Relaxed point defects in PdPt3Sc4O14 (Pmna)

Each is one defect in a periodic cell, named by the atoms that it adds and removes. Nearby atoms may have rearranged, and its site needn't be the most stable one. Unless it was free, the lattice is the bulk crystal's, which may come from another functional.

One O vacancy (O55Pd4Pt12Sc16), relaxed in r2SCAN:
87
Lattice="6.9523 -6.9754 0 0 -13.9507 0 13.9045 -13.9507 -9.8485" pbc="T T T"
Pt 13.905 -17.426 -9.83
O 13.905 -22.707 -8.956
O 13.905 -15.694 -8.886
O 17.371 -29.637 -8.623
O 15.449 -27.673 -8.615
O 12.349 -24.614 -8.608
O 15.46 -24.614 -8.608
O 17.39 -22.662 -8.623
O 12.356 -20.743 -8.611
O 15.453 -20.743 -8.611
O 12.342 -17.63 -8.612
O 15.467 -17.63 -8.612
O 12.36 -13.722 -8.615
O 17.387 -26.156 -8.354
O 17.375 -19.181 -8.354
Pt 15.661 -26.151 -7.368
Sc 12.169 -22.671 -7.413
Sc 15.64 -22.671 -7.413
Pt 12.173 -19.185 -7.379
Pt 15.636 -19.185 -7.379
Sc 12.209 -15.654 -7.438
Sc 15.6 -15.654 -7.438
Pt 12.148 -12.2 -7.368
O 13.905 -26.148 -6.387
O 13.905 -19.185 -6.405
O 13.905 -22.689 -6.171
O 8.899 -20.732 -6.157
O 12.003 -20.747 -6.153
O 12.012 -17.613 -6.152
O 8.854 -13.772 -6.153
O 11.958 -13.757 -6.157
O 8.844 -10.638 -6.152
O 11.958 -24.59 -6.149
O 8.898 -17.615 -6.149
O 13.905 -15.662 -6.143
O 10.427 -22.671 -5.891
O 10.43 -15.695 -5.891
Sc 6.952 -20.915 -4.912
Pd 10.453 -20.945 -4.935
Sc 13.905 -20.947 -4.934
Sc 6.952 -17.45 -4.919
Pt 10.459 -17.42 -4.928
Sc 13.905 -17.42 -4.928
Pd 10.404 -13.97 -4.935
Pt 10.398 -10.444 -4.928
O 10.491 -19.183 -3.983
O 10.366 -12.208 -3.983
O 11.961 -24.242 -3.714
O 11.988 -21.164 -3.668
O 8.897 -21.114 -3.723
O 8.896 -17.267 -3.714
O 11.998 -17.217 -3.66
O 8.868 -14.189 -3.668
O 11.96 -14.138 -3.723
O 6.952 -12.216 -3.711
O 8.859 -10.242 -3.66
O 6.952 -19.184 -3.601
O 6.952 -15.761 -3.431
O 6.952 -8.659 -3.421
Sc 8.842 -19.2 -2.583
Sc 5.063 -5.249 -2.583
Pt 8.681 -22.616 -2.442
Pt 5.225 -15.752 -2.445
Pt 8.68 -15.752 -2.445
Sc 5.264 -12.23 -2.44
Sc 8.64 -12.23 -2.44
Pt 5.223 -8.665 -2.442
O 3.478 -15.697 -1.466
O 3.474 -8.721 -1.466
O 8.493 -20.932 -1.287
O 5.418 -17.426 -1.275
O 8.486 -17.426 -1.275
O 5.411 -6.982 -1.287
O 5.423 -14.184 -1.233
O 8.481 -14.184 -1.233
O 3.56 -12.206 -1.238
O 5.416 -10.231 -1.216
O 8.488 -10.231 -1.216
O 3.392 -5.23 -1.238
O 6.952 -12.205 -0.962
Pd 6.952 -20.697 -0.02
Pt 6.952 -17.618 -0.001
Pd 6.952 -13.971 -0.003
Sc 3.469 -13.937 -0.001
Sc 3.493 -10.468 -0.003
Sc 3.483 -6.962 -0.001
Sc 3.46 -3.493 -0.003
